Relaxed structures from a DFT study of ZnEt2 adsorbed on hydroxylated hexagonal La2O3(0001), with 10.0 OH per nm²

They can include metastable forms and reference structures, such as a clean host or a free molecule. Learned potentials proposed many of the starting structures, and made any amorphous part.

A slab (C4H22La36O60Zn), relaxed in r2SCAN+rVV10 with the first 45 atoms held:
123
Lattice="11.7859 0 0 -5.893 10.2069 0 0 0 36" pbc="T T F"
O 1.963 1.134 5
O 5.891 1.134 5
O 9.82 1.134 5
O -0.001 4.536 5
O 3.927 4.536 5
O 7.856 4.536 5
O -1.966 7.938 5
O 1.963 7.938 5
O 5.891 7.938 5
La -0.001 2.267 5.603
La 3.928 2.267 5.603
La 7.856 2.267 5.603
La -1.965 5.67 5.603
La 1.963 5.67 5.603
La 5.892 5.67 5.603
La -3.93 9.072 5.603
La -0.001 9.072 5.603
La 3.928 9.072 5.603
O 3.926 0 7.106
O 7.855 0 7.106
O 11.784 0 7.106
O 1.962 3.402 7.106
O 5.891 3.402 7.106
O 9.82 3.402 7.106
O -0.002 6.805 7.106
O 3.926 6.805 7.106
O 7.855 6.805 7.106
La 1.96 1.131 8.585
La 5.888 1.131 8.585
La 9.817 1.131 8.585
La -0.005 4.533 8.585
La 3.924 4.533 8.585
La 7.853 4.533 8.585
La -1.969 7.936 8.585
La 1.96 7.936 8.585
La 5.888 7.936 8.585
O -0.004 2.265 9.241
O 3.924 2.265 9.241
O 7.853 2.265 9.241
O -1.968 5.668 9.241
O 1.96 5.668 9.241
O 5.889 5.668 9.241
O -3.933 9.07 9.241
O -0.004 9.07 9.241
O 3.924 9.07 9.241
O 5.888 1.052 11.032
O 1.891 1.172 11.036
O 9.88 1.167 11.043
O 5.89 7.914 10.955
O 3.975 4.58 11.088
O 7.806 4.583 11.095
O -1.93 7.898 11.112
O 1.918 7.904 11.12
O 0.003 4.543 11.275
La -0.01 9.067 11.642
La 3.898 2.233 11.675
La 7.876 2.233 11.685
La -2.032 5.641 11.741
La 2.041 5.652 11.747
La 5.885 5.767 11.72
La -3.995 9.105 11.744
La 3.988 9.097 11.747
La -0.005 2.207 11.856
O 5.877 2.858 13.146
O 5.878 9.867 13.102
O 9.3 3.252 13.319
O -3.996 7.238 13.344
O 4.022 7.174 13.289
O 3.665 0.254 13.421
O 2.525 3.233 13.356
O 8.083 0.282 13.47
H 5.908 3.696 13.67
O -0.023 8.672 14
O -1.647 5.884 14.125
O 1.669 5.88 14.128
O 5.927 5.239 14.25
O 0.024 2.305 14.439
La 5.872 0.795 14.622
La 5.877 7.833 14.722
La 3.717 4.745 14.795
La 8.129 4.758 14.806
La 2.148 1.425 14.902
La 9.705 1.467 14.883
La -2.077 8.044 14.907
La 2.039 8.036 14.928
La 0.021 4.628 15.149
O 4.115 9.381 15.632
O 4.53 2.601 15.735
O 7.413 2.498 15.795
O -4.415 9.473 15.778
H 6.531 2.835 16.039
O -1.909 3.722 16.326
O -3.849 6.714 16.269
O 3.863 6.653 16.279
O 0.01 6.959 16.312
O -1.676 10.028 16.332
O 1.956 3.612 16.371
O 1.288 9.861 16.527
H -4.05 9.268 16.645
H 4.057 9.309 16.591
H 4.391 2.411 16.669
H 0.513 9.448 16.929
H 4.433 0.053 17.24
H 9.566 3.405 17.18
H 7.915 6.631 17.226
H 3.906 6.691 17.238
H 2.165 3.638 17.309
H -0.008 7.01 17.273
H 10.463 1.126 17.416
Zn 7.692 1.353 17.668
H 5.945 4.011 17.722
C 9.644 1.126 18.154
H 5.171 1.659 18.394
H 3.485 9.16 18.406
C 6.144 2.059 18.724
C 6.081 3.593 18.729
H 9.912 1.959 18.82
C 3.846 10.032 18.968
H 7.012 4.023 19.113
H 5.268 4 19.344
H 4.861 9.802 19.312
H 6.234 1.714 19.761
H 3.209 10.084 19.855

A slab (C4H22La36O60Zn), relaxed in r2SCAN+rVV10 with the first 45 atoms held:
123
Lattice="11.7859 0 0 -5.893 10.2069 0 0 0 36" pbc="T T F"
O 1.963 1.134 5
O 5.891 1.134 5
O 9.82 1.134 5
O -0.001 4.536 5
O 3.927 4.536 5
O 7.856 4.536 5
O -1.966 7.938 5
O 1.963 7.938 5
O 5.891 7.938 5
La -0.001 2.267 5.603
La 3.928 2.267 5.603
La 7.856 2.267 5.603
La -1.965 5.67 5.603
La 1.963 5.67 5.603
La 5.892 5.67 5.603
La -3.93 9.072 5.603
La -0.001 9.072 5.603
La 3.928 9.072 5.603
O 3.926 0 7.106
O 7.855 0 7.106
O 11.784 0 7.106
O 1.962 3.402 7.106
O 5.891 3.402 7.106
O 9.82 3.402 7.106
O -0.002 6.805 7.106
O 3.926 6.805 7.106
O 7.855 6.805 7.106
La 1.96 1.131 8.585
La 5.888 1.131 8.585
La 9.817 1.131 8.585
La -0.005 4.533 8.585
La 3.924 4.533 8.585
La 7.853 4.533 8.585
La -1.969 7.936 8.585
La 1.96 7.936 8.585
La 5.888 7.936 8.585
O -0.004 2.265 9.241
O 3.924 2.265 9.241
O 7.853 2.265 9.241
O -1.968 5.668 9.241
O 1.96 5.668 9.241
O 5.889 5.668 9.241
O -3.933 9.07 9.241
O -0.004 9.07 9.241
O 3.924 9.07 9.241
O 5.886 1.044 11.028
O 1.893 1.176 11.03
O 9.88 1.182 11.047
O 5.896 7.927 10.954
O 3.982 4.568 11.094
O 7.795 4.565 11.083
O -1.929 7.891 11.139
O 1.916 7.897 11.108
O 0 4.559 11.283
La 3.901 2.22 11.691
La 7.863 2.223 11.684
La -2.054 5.626 11.748
La 5.884 5.776 11.713
La -3.991 9.112 11.742
La 0 9.065 11.66
La 3.975 9.1 11.743
La 0.008 2.23 11.826
La 2.054 5.656 11.754
O 5.884 2.783 13.201
O 5.837 9.871 13.174
O 9.236 3.233 13.339
O 4.035 7.184 13.255
O -4.012 7.287 13.338
O 3.603 0.2 13.427
O 2.533 3.225 13.355
O 8.164 0.166 13.471
H 5.917 3.661 13.662
O 0.003 8.672 14.013
O -1.695 5.824 14.128
O 1.698 5.897 14.14
O 5.945 5.199 14.198
O 0.036 2.35 14.359
La 5.86 0.809 14.747
La 5.874 7.799 14.694
La 9.775 1.383 14.791
La 3.728 4.692 14.806
La -2.057 7.99 14.844
La 2.101 1.371 14.903
La 8.1 4.644 14.894
La 2.073 8.029 14.949
La 0.031 4.625 15.13
O 7.567 2.324 15.707
O 4.37 2.507 15.73
O 4.032 9.438 16.003
O -4.931 9.676 16.031
O 4.003 6.621 16.165
O -3.902 6.783 16.194
O -0.021 6.976 16.294
O -1.915 9.98 16.291
O 1.906 3.615 16.38
O -1.868 3.72 16.363
H 4.904 9.568 16.422
H 7.642 2.091 16.641
O 1.139 9.823 16.572
H 4.24 2.373 16.673
H -4.39 9.406 16.78
H 0.485 9.205 16.926
H 3.916 6.99 17.05
H 7.845 6.793 17.154
H -1.716 10.047 17.228
H -1.978 3.425 17.271
H 2.06 3.644 17.329
H 0.02 6.943 17.255
H -0.555 1.457 17.426
Zn 2.784 9.682 17.893
H 2.146 7.089 18.004
H 8.836 2.107 18.222
C 10.883 1.413 18.466
C 9.366 1.218 18.596
C 2.461 7.876 18.706
H 11.422 0.574 18.919
H -0.53 2.328 18.948
H 4.526 7.172 19.001
H 1.581 8.026 19.349
C 3.61 7.348 19.578
H 9.116 1.205 19.664
H 3.379 6.407 20.092
H 3.88 8.076 20.349

A slab (C4H22La36O60Zn), relaxed in r2SCAN+rVV10 with the first 45 atoms held:
123
Lattice="11.7859 0 0 -5.893 10.2069 0 0 0 36" pbc="T T F"
O 1.963 1.134 5
O 5.891 1.134 5
O 9.82 1.134 5
O -0.001 4.536 5
O 3.927 4.536 5
O 7.856 4.536 5
O -1.966 7.938 5
O 1.963 7.938 5
O 5.891 7.938 5
La -0.001 2.267 5.603
La 3.928 2.267 5.603
La 7.856 2.267 5.603
La -1.965 5.67 5.603
La 1.963 5.67 5.603
La 5.892 5.67 5.603
La -3.93 9.072 5.603
La -0.001 9.072 5.603
La 3.928 9.072 5.603
O 3.926 0 7.106
O 7.855 0 7.106
O 11.784 0 7.106
O 1.962 3.402 7.106
O 5.891 3.402 7.106
O 9.82 3.402 7.106
O -0.002 6.805 7.106
O 3.926 6.805 7.106
O 7.855 6.805 7.106
La 1.96 1.131 8.585
La 5.888 1.131 8.585
La 9.817 1.131 8.585
La -0.005 4.533 8.585
La 3.924 4.533 8.585
La 7.853 4.533 8.585
La -1.969 7.936 8.585
La 1.96 7.936 8.585
La 5.888 7.936 8.585
O -0.004 2.265 9.241
O 3.924 2.265 9.241
O 7.853 2.265 9.241
O -1.968 5.668 9.241
O 1.96 5.668 9.241
O 5.889 5.668 9.241
O -3.933 9.07 9.241
O -0.004 9.07 9.241
O 3.924 9.07 9.241
O 5.883 1.048 11.018
O 1.891 1.162 11.037
O 9.883 1.17 11.047
O 5.887 7.928 10.956
O 3.974 4.572 11.094
O 7.788 4.575 11.086
O -1.919 7.891 11.119
O 1.933 7.911 11.134
O 0 4.555 11.258
La 3.903 2.22 11.673
La 7.86 2.225 11.687
La -2.053 5.638 11.74
La 2.045 5.648 11.748
La 5.883 5.777 11.728
La -3.977 9.086 11.745
La -0.005 9.072 11.66
La -0.003 2.235 11.811
La 3.996 9.103 11.753
O 5.851 2.81 13.182
O 5.972 9.86 13.179
O 2.492 3.207 13.324
O 9.227 3.263 13.329
O -4.034 7.169 13.314
O 4.046 7.224 13.294
O 3.652 0.195 13.424
O 8.097 0.297 13.457
H 5.887 3.667 13.679
O 0.019 8.698 14.018
O 1.718 5.835 14.13
O -1.656 5.883 14.106
O 5.873 5.202 14.247
O -0.051 2.34 14.358
La 5.887 0.807 14.711
La 5.893 7.814 14.729
La 1.998 1.35 14.765
La 3.693 4.639 14.833
La 8.093 4.745 14.795
La 9.672 1.456 14.874
La -2.029 8.029 14.925
La 2.076 8.001 14.926
La 0.002 4.637 15.148
O 4.176 9.371 15.649
O 4.241 2.351 15.71
O 7.448 2.465 15.747
O -4.21 9.409 15.841
O -1.918 3.724 16.342
O 3.887 6.598 16.262
O -3.855 6.678 16.294
O 0.05 6.885 16.275
O 1.862 3.553 16.375
O -1.228 9.72 16.518
H 7.097 2.628 16.634
H 4.034 9.338 16.602
O 1.468 9.747 16.609
H 4.123 2.335 16.665
H -4.104 9.024 16.717
H 0.545 9.569 16.894
H 9.619 3.451 17.228
H 7.984 6.555 17.246
H 3.871 6.684 17.219
H 0.001 7.193 17.184
H -1.714 10.174 17.209
H 1.958 3.527 17.33
H 10.704 1.202 17.387
Zn 8.031 0.941 17.906
H 5.673 2.032 18.089
C 10.014 0.964 18.209
H 4.4 10.144 18.494
C 6.429 1.705 18.82
H -1.65 2.942 19.16
H -0.38 9.962 19.205
C 10.348 1.892 19.387
H 6.676 2.602 19.4
C 5.788 0.664 19.75
H -0.384 1.842 19.685
H 4.881 1.029 20.249
H 9.75 1.647 20.267
H 6.478 0.358 20.54

A slab (C4H22La36O60Zn), relaxed in r2SCAN+rVV10 with the first 45 atoms held:
123
Lattice="11.7859 0 0 -5.893 10.2069 0 0 0 36" pbc="T T F"
O 1.963 1.134 5
O 5.891 1.134 5
O 9.82 1.134 5
O -0.001 4.536 5
O 3.927 4.536 5
O 7.856 4.536 5
O -1.966 7.938 5
O 1.963 7.938 5
O 5.891 7.938 5
La -0.001 2.267 5.603
La 3.928 2.267 5.603
La 7.856 2.267 5.603
La -1.965 5.67 5.603
La 1.963 5.67 5.603
La 5.892 5.67 5.603
La -3.93 9.072 5.603
La -0.001 9.072 5.603
La 3.928 9.072 5.603
O 3.926 0 7.106
O 7.855 0 7.106
O 11.784 0 7.106
O 1.962 3.402 7.106
O 5.891 3.402 7.106
O 9.82 3.402 7.106
O -0.002 6.805 7.106
O 3.926 6.805 7.106
O 7.855 6.805 7.106
La 1.96 1.131 8.585
La 5.888 1.131 8.585
La 9.817 1.131 8.585
La -0.005 4.533 8.585
La 3.924 4.533 8.585
La 7.853 4.533 8.585
La -1.969 7.936 8.585
La 1.96 7.936 8.585
La 5.888 7.936 8.585
O -0.004 2.265 9.241
O 3.924 2.265 9.241
O 7.853 2.265 9.241
O -1.968 5.668 9.241
O 1.96 5.668 9.241
O 5.889 5.668 9.241
O -3.933 9.07 9.241
O -0.004 9.07 9.241
O 3.924 9.07 9.241
O 5.867 1.056 11.016
O 1.884 1.154 11.041
O 9.895 1.178 11.045
O 5.888 7.933 10.962
O 3.962 4.571 11.115
O 7.784 4.566 11.076
O -1.894 7.868 11.104
O 1.948 7.923 11.128
O -0.005 4.556 11.251
La 3.886 2.22 11.682
La 7.851 2.214 11.691
La 2.032 5.659 11.748
La 5.89 5.774 11.726
La -3.933 9.048 11.72
La -0.002 9.083 11.666
La 3.994 9.112 11.741
La -0.004 2.257 11.802
La -2.068 5.633 11.759
O 5.824 2.8 13.204
O -5.649 9.859 13.243
O 2.427 3.169 13.349
O -4.003 7.067 13.267
O 4.05 7.293 13.297
O 3.651 0.12 13.362
O 8.135 0.266 13.398
O 9.168 3.247 13.353
H 5.871 3.67 13.678
O 0.047 8.698 14.011
O -1.597 5.834 14.14
O 1.731 5.836 14.119
O 5.834 5.204 14.239
O -0.122 2.345 14.389
La 1.848 1.127 14.611
La 5.924 7.776 14.726
La 5.837 0.802 14.752
La 3.675 4.59 14.836
La 8.066 4.74 14.806
La 9.552 1.448 14.93
La 2.125 8.034 14.887
La -1.944 7.977 14.976
La 0.036 4.606 15.168
O 3.911 2.245 15.725
O 7.264 2.579 15.744
O 4.399 9.461 15.693
O -4.049 9.273 15.817
O 3.923 6.681 16.191
O 7.943 6.613 16.342
O 0.103 6.904 16.295
O 1.718 10.011 16.325
O -1.958 3.655 16.356
O -1.131 9.723 16.549
H 4.219 2.232 16.644
H 4.047 9.331 16.581
H 7.395 2.371 16.676
H -4.063 8.916 16.709
H 0.19 1.765 16.797
O 1.998 4.314 16.778
H 1.056 9.89 17.019
H -1.848 10.153 17.026
H 4.076 6.616 17.138
H 2.076 5.159 17.237
H 0.013 7.317 17.159
H -2.069 3.621 17.31
H 7.948 6.476 17.294
H 5.212 4.183 17.421
C 0.687 1.627 17.768
H 0.785 0.546 17.902
Zn 2.399 2.622 17.911
C 4.919 4.141 18.48
H 4.797 1.99 18.665
H 4.318 5.034 18.678
H 10.529 1.766 18.812
C 4.147 2.863 18.824
H -0.348 3.279 18.773
C -0.245 2.191 18.853
H 5.848 4.251 19.052
H 0.141 1.989 19.856
H 3.947 2.847 19.902

A slab (C4H22La36O60Zn), relaxed in r2SCAN+rVV10 with the first 45 atoms held:
123
Lattice="11.7859 0 0 -5.893 10.2069 0 0 0 36" pbc="T T F"
O 1.963 1.134 5
O 5.891 1.134 5
O 9.82 1.134 5
O -0.001 4.536 5
O 3.927 4.536 5
O 7.856 4.536 5
O -1.966 7.938 5
O 1.963 7.938 5
O 5.891 7.938 5
La -0.001 2.267 5.603
La 3.928 2.267 5.603
La 7.856 2.267 5.603
La -1.965 5.67 5.603
La 1.963 5.67 5.603
La 5.892 5.67 5.603
La -3.93 9.072 5.603
La -0.001 9.072 5.603
La 3.928 9.072 5.603
O 3.926 0 7.106
O 7.855 0 7.106
O 11.784 0 7.106
O 1.962 3.402 7.106
O 5.891 3.402 7.106
O 9.82 3.402 7.106
O -0.002 6.805 7.106
O 3.926 6.805 7.106
O 7.855 6.805 7.106
La 1.96 1.131 8.585
La 5.888 1.131 8.585
La 9.817 1.131 8.585
La -0.005 4.533 8.585
La 3.924 4.533 8.585
La 7.853 4.533 8.585
La -1.969 7.936 8.585
La 1.96 7.936 8.585
La 5.888 7.936 8.585
O -0.004 2.265 9.241
O 3.924 2.265 9.241
O 7.853 2.265 9.241
O -1.968 5.668 9.241
O 1.96 5.668 9.241
O 5.889 5.668 9.241
O -3.933 9.07 9.241
O -0.004 9.07 9.241
O 3.924 9.07 9.241
O 5.878 1.052 11.021
O 1.893 1.16 11.036
O 9.883 1.175 11.039
O 5.883 7.928 10.953
O 3.967 4.561 11.098
O 7.781 4.563 11.082
O -1.909 7.89 11.11
O 1.938 7.915 11.127
O 0.006 4.564 11.309
La 3.896 2.212 11.682
La 7.859 2.216 11.693
La -2.068 5.648 11.729
La 5.883 5.776 11.716
La -3.966 9.076 11.741
La 0 9.077 11.669
La -0.008 2.229 11.81
La 2.06 5.662 11.757
La 3.998 9.111 11.754
O 5.839 2.799 13.208
O 6.038 9.85 13.187
O 2.469 3.186 13.348
O -4.045 7.083 13.256
O 4.03 7.27 13.296
O 3.645 0.147 13.424
O 8.128 0.288 13.433
O 9.203 3.254 13.355
H 5.867 3.676 13.673
O 0.059 8.69 14.018
O -1.644 5.889 14.091
O 5.822 5.191 14.235
O 1.772 5.815 14.159
O -0.117 2.319 14.336
La 1.912 1.28 14.742
La 8.067 4.755 14.748
La 5.906 7.765 14.714
La 5.881 0.815 14.754
La 9.593 1.421 14.928
La 3.687 4.547 14.886
La -2.002 8.036 14.939
La 2.102 8.006 14.942
La 0.007 4.619 15.026
O 4.279 9.34 15.643
O 7.402 2.593 15.729
O 4.106 2.289 15.801
O -4.163 9.286 15.757
O -3.778 6.548 16.316
O 3.861 6.557 16.273
O 0.034 6.935 16.257
O 1.655 3.441 16.444
O 1.675 10.046 16.375
O -1.79 3.59 16.459
O -1.355 9.858 16.515
H 4.12 1.721 16.587
H 4.115 9.304 16.592
H 7.449 2.393 16.669
H -3.963 9.242 16.698
H -0.091 0.681 16.891
H -0.705 9.436 17.087
H 2.285 3.303 17.158
H 9.503 3.945 17.207
H 3.906 6.615 17.232
H 0.027 6.852 17.215
H -3.803 6.732 17.258
H 1.46 10.073 17.31
C -0.13 1.052 17.924
Zn -0.107 3.022 18.001
H -1.746 5.803 18.129
H 1.991 0.673 18.335
H 10.69 0.692 18.309
H 0.722 5.37 18.545
C 1.003 0.382 18.711
H -4.93 9.49 18.68
C -0.047 4.728 18.999
C -1.369 5.499 19.111
H -2.151 4.891 19.58
H -1.287 6.412 19.714
H 0.982 0.664 19.767
H 0.324 4.517 20.009

A slab (H12La36O60), relaxed in r2SCAN+rVV10 with the first 45 atoms held:
108
Lattice="11.7859 0 0 -5.893 10.2069 0 0 0 29" pbc="T T F"
O 1.963 1.134 5
O 5.891 1.134 5
O 9.82 1.134 5
O -0.001 4.536 5
O 3.927 4.536 5
O 7.856 4.536 5
O -1.966 7.938 5
O 1.963 7.938 5
O 5.891 7.938 5
La -0.001 2.267 5.603
La 3.928 2.267 5.603
La 7.856 2.267 5.603
La -1.965 5.67 5.603
La 1.963 5.67 5.603
La 5.892 5.67 5.603
La -3.93 9.072 5.603
La -0.001 9.072 5.603
La 3.928 9.072 5.603
O 3.926 0 7.106
O 7.855 0 7.106
O 11.784 0 7.106
O 1.962 3.402 7.106
O 5.891 3.402 7.106
O 9.82 3.402 7.106
O -0.002 6.805 7.106
O 3.926 6.805 7.106
O 7.855 6.805 7.106
La 1.96 1.131 8.585
La 5.888 1.131 8.585
La 9.817 1.131 8.585
La -0.005 4.533 8.585
La 3.924 4.533 8.585
La 7.853 4.533 8.585
La -1.969 7.936 8.585
La 1.96 7.936 8.585
La 5.888 7.936 8.585
O -0.004 2.265 9.241
O 3.924 2.265 9.241
O 7.853 2.265 9.241
O -1.968 5.668 9.241
O 1.96 5.668 9.241
O 5.889 5.668 9.241
O -3.933 9.07 9.241
O -0.004 9.07 9.241
O 3.924 9.07 9.241
O 5.896 1.046 11.014
O 1.894 1.178 11.042
O 9.883 1.164 11.042
O 5.895 7.932 10.961
O 4.001 4.573 11.082
O 7.805 4.572 11.097
O -1.951 7.903 11.134
O 1.902 7.879 11.118
O -0.013 4.564 11.271
La 3.927 2.223 11.684
La 7.868 2.218 11.672
La 2.056 5.634 11.745
La 5.892 5.782 11.736
La -0.009 9.069 11.665
La 3.955 9.075 11.738
La 0 2.244 11.793
La -2.06 5.643 11.766
La -4 9.113 11.751
O 5.934 2.784 13.208
O 5.725 9.869 13.226
O 9.276 3.196 13.33
O 2.592 3.262 13.337
O 4.028 7.131 13.29
O -4.037 7.322 13.34
O 8.12 0.117 13.396
O 3.648 0.256 13.411
H 5.909 3.658 13.675
O -0.07 8.641 14.007
O 1.643 5.867 14.114
O 5.952 5.195 14.236
O -1.771 5.799 14.173
O 0.101 2.351 14.316
La 5.892 0.775 14.743
La 9.859 1.288 14.68
La 3.717 4.739 14.795
La 5.864 7.817 14.761
La 2.172 1.427 14.87
La 8.09 4.537 14.915
La -2.13 7.989 14.902
La 2.019 8.026 14.891
La -0.005 4.61 15.129
O 7.649 2.22 15.742
O 4.415 2.538 15.703
O -4.38 9.45 15.768
O 4.132 9.375 15.834
O 3.841 6.616 16.29
O 7.883 6.604 16.259
O -0.039 6.92 16.319
O -1.787 3.541 16.393
O 1.911 3.617 16.372
O -1.736 9.984 16.389
O 1.283 9.766 16.528
H 7.67 1.762 16.593
H 4.291 2.353 16.639
H -3.908 9.381 16.605
H 3.769 9.304 16.723
H 0.608 9.233 16.965
H 7.853 6.69 17.215
H 3.854 6.798 17.232
H 9.672 3.297 17.262
H 2.125 3.674 17.306
H -0.054 6.923 17.28
H -1.357 10.044 17.27
